Relaxed crystal structures

AgGaGeSe4 (I-4), relaxed in r2SCAN:
{"group": "I-4", "cell": {"a": 5.834, "c": 10.496}, "sites": [["Ag", "2a", 0, 0, 0], ["Ga", "2c", 0, 0.5, 0.25], ["Ge", "2b", 0, 0, 0.5], ["Se", "8g", 0.2238, 0.2365, 0.637]]}

Ag2GaBS4 (I-4), relaxed in r2SCAN:
{"group": "I-4", "cell": {"a": 5.609, "c": 9.55}, "sites": [["Ag", "2a", 0, 0, 0], ["Ag", "2c", 0, 0.5, 0.25], ["Ga", "2b", 0, 0, 0.5], ["B", "2d", 0, 0.5, 0.75], ["S", "8g", 0.1853, 0.2802, 0.6371]]}
